Relaxed structures from a DFT study of interstitial H near the interface of pseudomorphic Si0.75Ge0.25 on Si(001)

They can include metastable forms and reference structures, such as a clean host or a free molecule. Learned potentials proposed many of the starting structures, and made any amorphous part.

A periodic cell (Ge30HSi210, charge -1), relaxed in r2SCAN:
241
Lattice="12.174 0 0 0 12.174 0 0 0 32.9198" pbc="T T T"
Si 7.916 0.597 0.692
Si 11.565 1.852 0.697
Si 3.04 3.031 0.714
Si 6.682 4.285 0.694
Ge 10.345 5.474 0.719
Si 1.831 6.683 0.712
Si 5.472 7.924 0.71
Ge 9.123 9.133 0.718
Ge 0.63 10.308 0.695
Si 4.271 11.563 0.719
Ge 0.014 0.024 2.092
Si 3.661 1.214 2.084
Ge 7.312 2.442 2.087
Si 10.971 3.632 2.11
Si 2.411 4.85 2.065
Si 6.108 6.107 2.061
Si 9.752 7.308 2.125
Si 1.232 8.478 2.112
Si 4.859 9.737 2.092
Si 8.474 10.977 2.092
Ge 4.253 5.494 3.444
Si 7.913 6.708 3.444
Si 1.865 0.608 3.471
Si 5.472 1.794 3.464
Si 9.165 3.029 3.481
Si 0.607 4.274 3.462
Si 11.582 7.893 3.481
Si 3.042 9.132 3.469
Si 6.673 10.35 3.467
Ge 10.308 11.566 3.501
Si 6.09 0 4.845
Si 3.617 7.316 4.846
Si 7.298 8.514 4.8
Si 10.973 9.708 4.834
Si 2.467 10.969 4.827
Si 9.722 1.242 4.897
Ge 1.214 2.434 4.871
Ge 4.875 3.622 4.88
Ge 8.535 4.876 4.861
Si 0.008 6.075 4.86
Si 7.891 0.637 6.229
Si 1.827 6.68 6.228
Ge 5.482 7.881 6.215
Ge 9.137 9.078 6.212
Ge 0.621 10.364 6.226
Si 4.262 11.606 6.203
Si 11.539 1.827 6.27
Si 3.036 3.045 6.285
Si 6.709 4.249 6.27
Si 10.386 5.463 6.257
Si 0.004 0.031 7.64
Si 3.657 1.216 7.619
Si 7.306 2.434 7.628
Si 10.96 3.648 7.644
Si 2.439 4.873 7.625
Si 6.081 6.047 7.633
Si 9.727 7.245 7.626
Si 1.211 8.496 7.585
Ge 4.882 9.782 7.609
Ge 8.54 10.974 7.623
Si 1.835 0.627 8.994
Si 5.476 1.838 8.981
Si 9.127 3.03 9.006
Si 0.622 4.262 8.998
Si 4.261 5.449 8.998
Si 7.907 6.646 8.979
Ge 11.56 7.916 9.006
Ge 3.004 9.135 9.005
Si 6.714 10.343 9.011
Si 10.384 11.578 9.02
Ge 6.122 0.018 10.387
Si 9.732 1.207 10.374
Si 1.251 2.45 10.365
Si 4.861 3.631 10.372
Si 8.487 4.842 10.365
Si 0.039 6.071 10.379
Ge 3.688 7.283 10.424
Ge 7.327 8.494 10.387
Si 10.955 9.769 10.405
Si 2.383 10.983 10.376
Si 6.679 4.219 11.745
Ge 10.344 5.489 11.731
Si 7.959 0.614 11.802
Ge 11.589 1.791 11.754
Si 3.043 3.053 11.762
Si 1.82 6.676 11.786
Si 5.535 7.87 11.834
Si 9.153 9.149 11.78
Si 0.612 10.338 11.767
Ge 4.221 11.573 11.771
Si 7.329 2.442 13.136
Si 6.046 5.999 13.134
Si 9.759 7.33 13.112
Si 1.249 8.524 13.125
Si 3.614 1.242 13.152
Ge 10.94 3.644 13.188
Si 2.431 4.863 13.151
Ge 4.884 9.713 13.195
Si 8.532 10.95 13.16
Si 0.011 12.126 13.166
H 7.323 8.243 13.337
Si 7.812 6.948 14.335
Si 1.827 0.574 14.52
Ge 5.473 1.839 14.531
Si 0.633 4.257 14.522
Si 4.243 5.457 14.532
Ge 11.576 7.935 14.514
Si 10.349 11.56 14.52
Si 9.069 3.116 14.563
Si 3.021 9.112 14.552
Si 6.733 10.354 14.56
Si 8.471 5.014 15.826
Ge 9.709 1.238 15.9
Ge 1.228 2.42 15.918
Si 4.875 3.683 15.934
Ge 0.012 6.065 15.941
Si 3.662 7.295 15.904
Si 10.941 9.767 15.92
Si 2.43 10.943 15.906
Si 6.085 12.161 15.917
Si 7.304 8.559 15.958
Si 6.728 4.294 17.249
Si 7.877 0.607 17.301
Si 11.549 1.835 17.309
Si 3.076 3.05 17.302
Si 10.287 5.461 17.265
Si 1.865 6.699 17.304
Si 5.478 7.918 17.285
Si 9.135 9.136 17.301
Si 0.601 10.358 17.274
Si 4.254 11.56 17.27
Si 12.168 0.003 18.649
Si 3.658 1.21 18.646
Si 7.294 2.46 18.63
Si 10.941 3.67 18.647
Si 6.088 6.087 18.638
Si 9.744 7.298 18.64
Si 1.221 8.531 18.64
Si 4.859 9.74 18.642
Si 2.446 4.868 18.662
Si 8.518 10.962 18.654
Si 1.825 0.614 20.005
Si 5.483 1.83 20.003
Si 9.121 3.047 20.004
Si 0.603 4.266 20.004
Si 4.271 5.479 20.013
Si 7.911 6.703 20
Si 11.568 7.911 19.999
Si 3.038 9.14 20.009
Si 6.689 10.347 20.005
Si 10.343 11.571 20.012
Si 6.087 0.003 21.365
Si 9.735 1.224 21.369
Si 1.215 2.441 21.365
Si 4.87 3.651 21.371
Si 8.518 4.875 21.363
Si 0.003 6.091 21.367
Si 3.652 7.309 21.366
Si 7.301 8.523 21.367
Si 10.955 9.738 21.363
Si 2.431 10.964 21.371
Si 7.912 0.608 22.729
Si 11.563 1.831 22.727
Si 3.041 3.046 22.727
Si 6.697 4.262 22.729
Si 10.347 5.481 22.724
Si 1.827 6.699 22.729
Si 5.476 7.916 22.728
Si 9.129 9.132 22.726
Si 0.604 10.351 22.727
Si 4.261 11.57 22.727
Si 12.17 0.004 24.089
Si 3.65 1.221 24.089
Si 7.305 2.435 24.089
Si 10.956 3.657 24.088
Si 2.434 4.872 24.089
Si 6.086 6.088 24.088
Si 9.738 7.305 24.087
Si 1.216 8.525 24.089
Si 4.869 9.743 24.087
Si 8.522 10.958 24.09
Si 1.824 0.612 25.449
Si 5.477 1.827 25.448
Si 9.131 3.043 25.449
Si 0.608 4.265 25.45
Si 4.26 5.479 25.449
Si 7.914 6.695 25.449
Si 11.564 7.915 25.45
Si 3.043 9.134 25.448
Si 6.695 10.348 25.449
Si 10.347 11.568 25.452
Si 6.085 0.001 26.81
Si 9.739 1.22 26.815
Si 1.217 2.439 26.811
Si 4.869 3.652 26.809
Si 8.519 4.867 26.811
Si 12.172 6.089 26.813
Si 3.651 7.307 26.806
Si 7.306 8.521 26.809
Si 10.957 9.741 26.811
Si 2.434 10.96 26.809
Si 7.909 0.609 28.172
Si 11.567 1.83 28.175
Si 3.045 3.046 28.171
Si 6.693 4.258 28.172
Si 10.345 5.475 28.171
Si 1.827 6.699 28.17
Si 5.479 7.91 28.165
Si 9.13 9.132 28.172
Si 0.611 10.349 28.17
Si 4.259 11.567 28.172
Si 0.006 0.002 29.531
Si 3.653 1.221 29.536
Si 7.299 2.432 29.536
Si 10.957 3.654 29.541
Si 2.437 4.873 29.53
Si 6.08 6.084 29.53
Si 9.734 7.301 29.528
Si 1.222 8.525 29.532
Si 4.873 9.736 29.525
Si 8.521 10.959 29.534
Si 1.829 0.609 30.897
Si 5.475 1.827 30.905
Si 9.125 3.039 30.896
Si 0.616 4.264 30.895
Si 4.257 5.48 30.901
Si 7.904 6.696 30.887
Si 11.564 7.907 30.881
Si 3.055 9.125 30.892
Si 6.692 10.349 30.891
Si 10.352 11.572 30.889
Si 8.497 4.866 32.242
Si 0.02 6.096 32.249
Si 7.277 8.515 32.246
Si 10.954 9.734 32.225
Si 2.474 10.959 32.245
Si 9.744 1.217 32.263
Si 1.221 2.437 32.258
Si 4.858 3.653 32.267
Si 3.651 7.304 32.27
Si 6.087 12.17 32.262

A periodic cell (Ge30HSi210, charge +1), relaxed in HSE06:
241
Lattice="12.174 0 0 0 12.174 0 0 0 32.9198" pbc="T T T"
Si 7.917 0.596 0.678
Si 11.565 1.852 0.684
Si 3.039 3.028 0.702
Si 6.68 4.285 0.681
Ge 10.345 5.472 0.706
Si 1.831 6.68 0.699
Si 5.471 7.923 0.697
Ge 9.122 9.132 0.705
Ge 0.632 10.304 0.681
Si 4.273 11.561 0.706
Si 2.407 4.846 2.05
Si 6.108 6.107 2.044
Ge 0.016 0.022 2.076
Si 3.663 1.21 2.068
Ge 7.312 2.441 2.073
Si 10.971 3.629 2.097
Si 9.754 7.306 2.112
Si 1.232 8.473 2.097
Si 4.858 9.734 2.077
Si 8.473 10.976 2.078
Si 0.605 4.272 3.45
Ge 4.25 5.492 3.426
Si 7.914 6.706 3.425
Si 6.671 10.347 3.448
Si 1.871 0.603 3.454
Si 5.471 1.79 3.45
Si 9.167 3.023 3.467
Si 11.585 7.889 3.467
Si 3.041 9.127 3.452
Ge 10.309 11.563 3.486
Ge 8.538 4.874 4.841
Si 0.007 6.073 4.847
Si 3.61 7.312 4.828
Si 7.298 8.512 4.776
Si 10.978 9.704 4.818
Si 2.468 10.964 4.807
Si 6.09 12.169 4.826
Si 9.725 1.238 4.883
Ge 1.218 2.429 4.853
Ge 4.87 3.619 4.865
Si 7.891 0.63 6.206
Si 6.711 4.244 6.247
Si 10.387 5.459 6.242
Si 1.824 6.677 6.215
Ge 5.48 7.878 6.189
Ge 9.137 9.073 6.19
Ge 0.625 10.362 6.213
Si 4.262 11.601 6.18
Si 11.546 1.813 6.252
Si 3.033 3.044 6.276
Si 0.005 0.022 7.634
Si 3.647 1.204 7.593
Si 7.309 2.429 7.599
Si 10.982 3.64 7.612
Si 2.428 4.873 7.616
Si 6.082 6.044 7.604
Si 9.727 7.243 7.609
Si 1.209 8.491 7.573
Ge 4.883 9.777 7.588
Ge 8.545 10.97 7.603
Si 5.477 1.813 8.939
Si 1.836 0.625 8.984
Si 9.155 2.994 8.954
Si 0.617 4.263 8.998
Si 4.266 5.449 8.971
Si 7.898 6.645 8.955
Ge 11.556 7.912 8.997
Ge 3.005 9.142 8.991
Si 6.714 10.344 8.987
Si 10.384 11.564 9.014
Si 4.815 3.599 10.318
Si 8.557 4.832 10.286
Ge 6.119 0.01 10.371
Si 9.746 1.198 10.36
Si 1.256 2.45 10.354
Si 0.024 6.073 10.381
Ge 3.643 7.26 10.404
Ge 7.333 8.499 10.371
Si 10.96 9.758 10.408
Si 2.372 10.983 10.37
Si 6.79 3.944 11.518
Ge 11.598 1.789 11.745
Ge 10.328 5.499 11.749
Si 7.971 0.581 11.774
Si 3.038 3.054 11.769
Si 1.797 6.68 11.798
Si 5.472 7.949 11.766
Si 9.147 9.156 11.779
Si 0.607 10.343 11.771
Ge 4.21 11.598 11.757
H 6.433 5.138 12.505
Si 2.438 4.874 13.147
Si 9.701 7.341 13.14
Si 1.234 8.531 13.131
Si 3.6 1.246 13.156
Si 7.35 2.373 13.153
Ge 10.968 3.649 13.18
Ge 4.863 9.755 13.206
Si 8.54 10.951 13.165
Si 0.011 12.131 13.169
Si 5.989 6.379 13.4
Si 1.821 0.577 14.529
Ge 5.461 1.835 14.535
Si 9.104 3.083 14.545
Si 0.65 4.26 14.535
Ge 11.552 7.951 14.523
Si 10.355 11.561 14.527
Si 4.192 5.49 14.6
Si 7.953 6.758 14.604
Si 3.004 9.117 14.567
Si 6.733 10.375 14.564
Ge 9.715 1.226 15.923
Ge 1.23 2.42 15.931
Si 4.878 3.686 15.945
Si 8.505 4.887 15.929
Ge 0.016 6.077 15.94
Si 10.944 9.781 15.937
Si 2.426 10.953 15.918
Si 6.082 12.165 15.941
Si 3.629 7.33 15.956
Si 7.315 8.572 15.957
Si 7.877 0.607 17.32
Si 11.555 1.837 17.328
Si 3.074 3.058 17.314
Si 6.695 4.285 17.303
Si 10.323 5.472 17.308
Si 1.841 6.714 17.343
Si 5.478 7.932 17.293
Si 9.14 9.156 17.314
Si 0.603 10.367 17.291
Si 4.248 11.562 17.284
Si 12.17 0.007 18.667
Si 3.661 1.218 18.657
Si 7.296 2.449 18.662
Si 10.945 3.66 18.674
Si 2.443 4.875 18.677
Si 6.084 6.108 18.661
Si 9.736 7.313 18.658
Si 1.21 8.547 18.668
Si 4.862 9.75 18.659
Si 8.514 10.968 18.678
Si 1.827 0.619 20.016
Si 5.477 1.833 20.024
Si 9.121 3.049 20.027
Si 0.606 4.27 20.023
Si 4.266 5.49 20.029
Si 7.911 6.71 20.021
Si 11.561 7.922 20.021
Si 3.04 9.145 20.024
Si 6.687 10.353 20.026
Si 10.345 11.574 20.028
Si 6.086 0.008 21.383
Si 9.735 1.224 21.386
Si 1.215 2.442 21.378
Si 4.869 3.659 21.383
Si 8.516 4.879 21.379
Si 0 6.097 21.38
Si 3.649 7.316 21.381
Si 7.299 8.53 21.384
Si 10.95 9.745 21.382
Si 2.434 10.97 21.381
Si 7.912 0.612 22.742
Si 11.564 1.833 22.738
Si 3.04 3.052 22.737
Si 6.695 4.266 22.741
Si 10.346 5.485 22.735
Si 1.824 6.704 22.739
Si 5.475 7.919 22.741
Si 9.126 9.136 22.742
Si 0.606 10.355 22.736
Si 4.259 11.575 22.74
Si 12.171 0.006 24.097
Si 3.649 1.226 24.096
Si 7.304 2.439 24.098
Si 10.955 3.659 24.096
Si 2.432 4.877 24.096
Si 6.084 6.092 24.098
Si 9.737 7.308 24.096
Si 1.215 8.53 24.096
Si 4.868 9.747 24.096
Si 8.52 10.961 24.102
Si 1.824 0.616 25.454
Si 5.477 1.83 25.453
Si 9.13 3.046 25.455
Si 0.607 4.268 25.455
Si 4.259 5.482 25.453
Si 7.913 6.697 25.455
Si 11.563 7.918 25.454
Si 3.042 9.137 25.453
Si 6.693 10.351 25.456
Si 10.347 11.57 25.458
Si 6.083 0.003 26.813
Si 9.739 1.222 26.817
Si 1.216 2.442 26.813
Si 4.868 3.655 26.811
Si 8.518 4.869 26.813
Si 12.172 6.092 26.814
Si 3.65 7.309 26.808
Si 7.305 8.523 26.811
Si 10.956 9.743 26.814
Si 2.434 10.963 26.811
Si 7.909 0.61 28.17
Si 11.567 1.832 28.174
Si 3.045 3.047 28.17
Si 6.692 4.259 28.171
Si 10.345 5.476 28.17
Si 1.827 6.7 28.168
Si 5.478 7.911 28.164
Si 9.13 9.134 28.171
Si 0.611 10.351 28.168
Si 4.258 11.569 28.172
Si 0.005 0.003 29.526
Si 3.652 1.222 29.532
Si 7.298 2.432 29.532
Si 10.956 3.655 29.537
Si 2.437 4.874 29.526
Si 6.078 6.085 29.526
Si 9.733 7.301 29.523
Si 1.222 8.526 29.527
Si 4.873 9.736 29.52
Si 8.521 10.96 29.53
Si 1.829 0.609 30.89
Si 5.474 1.826 30.898
Si 9.124 3.038 30.888
Si 0.617 4.264 30.887
Si 4.256 5.479 30.894
Si 7.902 6.695 30.878
Si 11.565 7.907 30.872
Si 3.055 9.124 30.884
Si 6.692 10.348 30.883
Si 10.352 11.573 30.881
Si 1.221 2.437 32.248
Si 8.495 4.865 32.231
Si 0.02 6.096 32.238
Si 7.275 8.513 32.234
Si 10.954 9.734 32.212
Si 2.477 10.959 32.232
Si 9.744 1.217 32.253
Si 4.856 3.652 32.258
Si 3.65 7.303 32.26
Si 6.088 12.169 32.251

A periodic cell (Ge30HSi210, charge +1), relaxed in HSE06:
241
Lattice="12.174 0 0 0 12.174 0 0 0 32.9198" pbc="T T T"
Si 7.909 0.595 0.674
Si 11.557 1.853 0.682
Si 3.031 3.029 0.7
Si 6.672 4.286 0.678
Ge 10.336 5.472 0.704
Si 1.822 6.682 0.698
Si 5.461 7.923 0.694
Ge 9.114 9.132 0.702
Ge 0.624 10.304 0.679
Si 4.263 11.563 0.704
Si 2.399 4.847 2.048
Si 6.099 6.108 2.042
Ge 0.008 0.022 2.074
Si 3.654 1.212 2.067
Ge 7.306 2.44 2.067
Si 10.963 3.63 2.095
Si 9.745 7.307 2.109
Si 1.225 8.475 2.098
Si 4.848 9.734 2.073
Si 8.463 10.975 2.075
Si 5.467 1.789 3.444
Si 0.597 4.271 3.447
Ge 4.241 5.495 3.424
Si 7.905 6.707 3.423
Si 6.661 10.345 3.444
Si 1.86 0.604 3.454
Si 9.158 3.023 3.464
Si 11.576 7.89 3.464
Si 3.034 9.133 3.454
Ge 10.3 11.563 3.482
Ge 8.526 4.874 4.839
Si 0.001 6.073 4.843
Si 3.603 7.317 4.829
Si 7.287 8.511 4.774
Si 10.969 9.705 4.815
Si 2.462 10.97 4.813
Si 6.078 12.165 4.819
Si 9.713 1.237 4.88
Ge 1.206 2.429 4.854
Ge 4.87 3.621 4.856
Si 7.877 0.623 6.198
Si 10.379 5.457 6.234
Si 1.816 6.679 6.212
Ge 5.473 7.879 6.193
Ge 9.128 9.075 6.186
Ge 0.613 10.365 6.211
Si 4.256 11.612 6.189
Si 11.529 1.815 6.254
Si 3.035 3.036 6.261
Si 6.702 4.249 6.251
Si 12.168 0.024 7.635
Si 3.651 1.22 7.609
Si 7.281 2.416 7.586
Si 10.955 3.641 7.616
Si 2.447 4.868 7.59
Si 6.073 6.048 7.616
Si 9.716 7.24 7.597
Si 1.203 8.496 7.573
Ge 4.875 9.782 7.588
Ge 8.532 10.968 7.601
Si 9.113 2.984 8.945
Si 1.83 0.623 8.978
Si 5.468 1.85 8.971
Si 0.639 4.233 8.951
Si 4.257 5.441 8.982
Si 7.902 6.655 8.957
Ge 11.536 7.92 8.987
Ge 2.998 9.144 8.992
Si 6.704 10.354 8.993
Si 10.37 11.567 9.013
Si 1.26 2.445 10.35
Si 8.417 4.789 10.278
Si 0.1 6.07 10.309
Ge 6.107 0.026 10.372
Si 9.721 1.2 10.36
Si 4.859 3.642 10.374
Ge 3.651 7.268 10.4
Ge 7.297 8.499 10.376
Si 10.953 9.764 10.413
Si 2.372 10.986 10.368
Ge 10.435 5.144 11.479
Ge 11.599 1.757 11.729
Si 7.933 0.655 11.783
Si 3.042 3.051 11.757
Si 6.669 4.258 11.76
Si 1.813 6.665 11.802
Si 5.481 7.883 11.798
Si 9.098 9.248 11.764
Si 0.607 10.341 11.767
Ge 4.211 11.583 11.762
H 9.956 6.503 12.327
Si 7.302 2.464 13.131
Si 2.452 4.858 13.149
Si 1.238 8.528 13.118
Si 3.601 1.242 13.151
Ge 10.975 3.58 13.23
Si 6.077 6.074 13.153
Ge 4.866 9.722 13.189
Si 8.502 11.025 13.173
Si 0.01 12.117 13.174
Si 9.596 7.619 13.355
Si 1.821 0.578 14.525
Ge 5.46 1.837 14.536
Si 0.662 4.267 14.537
Si 4.256 5.482 14.536
Si 10.344 11.573 14.529
Si 9.06 3.078 14.553
Si 7.835 6.711 14.589
Ge 11.595 7.985 14.572
Si 3.009 9.11 14.561
Si 6.711 10.374 14.563
Ge 9.706 1.232 15.93
Ge 1.224 2.419 15.934
Si 4.862 3.688 15.932
Si 8.506 4.895 15.932
Si 3.647 7.3 15.914
Si 7.281 8.556 15.943
Si 2.421 10.948 15.911
Si 6.069 12.163 15.938
Ge 0.008 6.068 15.953
Si 10.937 9.81 15.963
Si 7.864 0.602 17.318
Si 11.548 1.84 17.329
Si 3.07 3.062 17.314
Si 6.683 4.281 17.292
Si 10.313 5.474 17.317
Si 1.858 6.709 17.321
Si 5.455 7.93 17.291
Si 9.117 9.142 17.299
Si 0.606 10.379 17.302
Si 4.237 11.563 17.284
Si 12.165 0.015 18.674
Si 3.651 1.22 18.655
Si 7.286 2.449 18.657
Si 10.938 3.661 18.678
Si 2.436 4.875 18.673
Si 6.076 6.105 18.653
Si 9.728 7.317 18.66
Si 1.212 8.54 18.655
Si 4.848 9.749 18.657
Si 8.502 10.959 18.669
Si 1.822 0.624 20.02
Si 5.468 1.832 20.021
Si 9.111 3.046 20.025
Si 0.6 4.273 20.023
Si 4.259 5.489 20.025
Si 7.9 6.708 20.017
Si 11.559 7.921 20.013
Si 3.03 9.144 20.023
Si 6.676 10.35 20.021
Si 10.334 11.569 20.021
Si 6.078 0.006 21.379
Si 9.725 1.221 21.38
Si 1.208 2.446 21.38
Si 4.861 3.659 21.38
Si 8.508 4.878 21.376
Si 12.165 6.098 21.378
Si 3.642 7.315 21.379
Si 7.29 8.528 21.381
Si 10.946 9.744 21.377
Si 2.425 10.97 21.38
Si 7.903 0.61 22.739
Si 11.554 1.832 22.734
Si 3.033 3.054 22.737
Si 6.686 4.266 22.738
Si 10.337 5.485 22.732
Si 1.817 6.705 22.737
Si 5.467 7.919 22.739
Si 9.12 9.135 22.736
Si 0.597 10.356 22.735
Si 4.252 11.574 22.737
Si 12.162 0.007 24.094
Si 3.641 1.226 24.094
Si 7.295 2.438 24.094
Si 10.946 3.658 24.092
Si 2.424 4.878 24.095
Si 6.076 6.091 24.095
Si 9.729 7.308 24.093
Si 1.207 8.53 24.094
Si 4.86 9.746 24.094
Si 8.513 10.96 24.097
Si 1.815 0.616 25.451
Si 5.468 1.829 25.451
Si 9.121 3.045 25.452
Si 0.598 4.267 25.451
Si 4.251 5.482 25.452
Si 7.905 6.697 25.452
Si 11.555 7.917 25.451
Si 3.034 9.137 25.45
Si 6.686 10.35 25.453
Si 10.338 11.57 25.455
Si 6.076 0.003 26.81
Si 9.73 1.222 26.814
Si 1.208 2.441 26.811
Si 4.86 3.654 26.808
Si 8.51 4.869 26.81
Si 12.163 6.091 26.811
Si 3.642 7.309 26.806
Si 7.297 8.523 26.809
Si 10.948 9.743 26.811
Si 2.426 10.963 26.808
Si 7.901 0.61 28.168
Si 11.558 1.832 28.171
Si 3.036 3.047 28.167
Si 6.683 4.259 28.169
Si 10.336 5.476 28.167
Si 1.818 6.7 28.165
Si 5.47 7.911 28.162
Si 9.122 9.134 28.169
Si 0.603 10.351 28.166
Si 4.25 11.569 28.169
Si 12.171 0.003 29.523
Si 3.644 1.222 29.529
Si 7.29 2.432 29.529
Si 10.948 3.655 29.534
Si 2.428 4.874 29.523
Si 6.07 6.084 29.523
Si 9.725 7.301 29.521
Si 1.213 8.526 29.524
Si 4.864 9.736 29.517
Si 8.513 10.961 29.527
Si 1.82 0.609 30.887
Si 5.466 1.827 30.895
Si 9.116 3.039 30.886
Si 0.609 4.265 30.885
Si 4.247 5.479 30.891
Si 7.894 6.696 30.876
Si 11.556 7.907 30.869
Si 3.047 9.124 30.881
Si 6.683 10.349 30.88
Si 10.345 11.573 30.878
Si 9.736 1.217 32.25
Si 1.213 2.437 32.245
Si 8.486 4.866 32.228
Si 0.012 6.097 32.236
Si 7.266 8.514 32.232
Si 10.946 9.734 32.21
Si 2.468 10.959 32.23
Si 6.079 12.169 32.249
Si 4.848 3.653 32.255
Si 3.641 7.303 32.257
